Relaxed surfaces of MgGaCrO4 (Imma)

Miller indices refer to the conventional cell with roughly a = 5.9 Å, b = 5.9 Å, c = 8.3 Å. A slab's termination, or an adsorbate's site, needn't be the most stable one. Unless it was free, the lattice is the bulk crystal's, which may come from another functional.

A (013) slab (24 Cr, 24 Ga, 24 Mg and 96 O atoms), relaxed in r2SCAN:
168
Lattice="10.2195 0 0 -3.369 11.2414 0 0 0 29.4748" pbc="T T F"
Ga 2.399 0.787 7.275
O 0.831 1.664 7.744
O -0.968 4.164 7.724
O -1.775 7.404 7.674
O -1.761 10.409 7.722
O 5.891 1.82 7.879
O 4.893 4.626 8.014
O 4.33 7.357 7.956
O 3.393 10.19 7.965
Mg 7.84 2.544 8.117
Mg 6.42 7.851 8.14
Cr 5.283 0.097 8.441
Ga -1.669 5.713 8.393
Ga 0.142 0.071 8.542
Cr 4.344 2.84 8.465
Cr 3.608 5.815 8.524
Cr 2.736 8.434 8.489
Mg 0.665 3.425 8.603
Mg -0.871 8.885 8.584
O 3.546 1.058 8.834
O 1.979 6.633 8.855
O 2.65 3.954 8.999
O 1.084 9.454 8.963
O 8.673 0.935 9.071
O 6.1 9.609 9.064
O 6.818 6.353 9.295
O 7.399 3.744 9.501
Ga 4.387 10.495 9.586
Ga 5.93 4.794 9.863
O 5.977 0.12 10.217
O -0.966 5.808 10.234
O 3.394 8.814 10.229
O 4.869 3.149 10.281
O 4.222 5.744 10.297
O 0.75 0.227 10.361
O -1.711 8.64 10.441
O -0.072 3.061 10.48
Mg 2.609 0.794 10.601
Mg 0.906 6.39 10.553
Ga 3.271 4.073 10.907
Ga 1.737 9.708 10.897
Cr 6.892 9.695 10.942
Cr 9.388 1.298 10.966
Cr 8.497 4.074 11.018
Cr 7.707 6.854 10.986
Mg 6.014 1.834 11.22
Mg 4.323 7.441 11.298
O 5.23 10.737 11.372
O 6.895 5.141 11.595
O 6.173 7.964 11.631
O 0.918 8.055 11.616
O 0.145 10.618 11.612
O 7.846 2.314 11.715
O 2.519 2.436 11.666
O 1.759 5.015 11.674
Ga 0.835 3.323 12.232
Ga -0.794 8.934 12.173
O -2.498 9.821 12.743
O -0.07 1.634 12.774
O -0.816 4.204 12.817
O 4.103 4.311 12.772
O -1.715 7.276 12.766
O 2.472 9.921 12.755
O 5.081 1.538 12.952
O 3.394 7.133 12.989
Mg 4.329 10.496 13.125
Mg 5.941 4.839 13.254
Cr 3.432 2.571 13.447
Cr 1.758 8.18 13.442
Cr 0.925 11.002 13.424
Ga 8.547 2.554 13.528
Cr 2.579 5.369 13.474
Ga 6.876 8.176 13.486
Mg 0.883 0.25 13.784
Mg -0.825 5.88 13.825
O 0.129 9.231 13.912
O 1.793 3.601 13.96
O 2.739 0.817 14.107
O 1.036 6.449 14.148
O 7.692 0.891 14.23
O 6.007 6.536 14.229
O 5.245 9.1 14.191
O 6.92 3.464 14.25
Ga 5.991 1.796 14.737
Ga 4.307 7.416 14.737
O 5.062 0.127 15.224
O 4.291 2.7 15.245
O 2.606 8.297 15.246
O 3.368 5.733 15.284
O 7.577 8.383 15.327
O 9.244 2.774 15.368
O 6.821 11.232 15.515
O 8.485 5.602 15.563
Mg -0.781 8.953 15.65
Mg 0.88 3.341 15.691
Ga 3.435 1.038 15.947
Cr 8.55 1.021 16.028
Ga 1.738 6.657 15.989
Cr 6.855 6.653 16.033
Cr 6.034 9.463 16.001
Cr 7.688 3.83 16.05
Mg 2.672 9.993 16.221
Mg 4.284 4.337 16.35
O 6.901 2.053 16.522
O 5.22 7.699 16.486
O 1.833 1.957 16.7
O 6.141 4.911 16.72
O 0.892 5.011 16.732
O 0.108 7.557 16.709
O 4.51 10.521 16.703
O -0.79 10.629 16.658
Ga 0.928 0.268 17.243
Ga -0.813 5.898 17.302
O 9.463 1.155 17.809
O 4.137 1.277 17.759
O 2.44 6.868 17.844
O 6.855 9.818 17.801
O 8.468 4.215 17.862
O 7.695 6.777 17.859
O 1.719 9.691 17.88
O 3.383 4.096 18.103
Mg 4.291 7.391 18.177
Mg 5.968 1.757 18.255
Cr 2.594 2.293 18.509
Cr 1.722 5.138 18.533
Cr 0.906 7.979 18.489
Cr 0.116 10.759 18.457
Ga 6.877 5.125 18.578
Ga 5.343 10.759 18.568
Mg 9.373 2.797 18.874
Mg -2.512 8.443 18.922
O 1.835 0.53 18.995
O 0.105 6.192 19.033
O 1.013 3.364 19.113
O 7.114 0.442 19.194
O 5.219 6.018 19.245
O -0.641 9.024 19.241
O 4.391 9.089 19.178
O 6.005 3.471 19.258
Ga 2.684 10.038 19.612
Ga 4.227 4.337 19.889
O 1.215 11.09 19.973
O 1.795 8.48 20.18
O 3.309 2.656 20.404
O 2.513 5.224 20.411
O 7.53 5.378 20.512
O 5.964 10.878 20.476
O 8.436 2.534 20.641
O 6.634 8.2 20.62
Mg 1.098 0.166 20.872
Ga 1.621 3.521 20.933
Mg -0.735 5.947 20.891
Cr 7.639 0.752 21.01
Cr 6.699 3.494 21.034
Cr 5.878 6.398 20.985
Cr 5.005 9.017 20.951
Ga 0.063 9.12 21.082
Mg 2.193 6.981 21.335
Mg 4.142 1.047 21.358
O 5.22 4.643 21.51
O 4.283 7.476 21.519
O 3.721 10.207 21.461
O 6.092 1.771 21.595
O 0.932 1.927 21.73
O 0.155 4.423 21.752
O 0.168 7.429 21.801
O -0.638 10.669 21.751
Ga -0.636 2.804 22.2
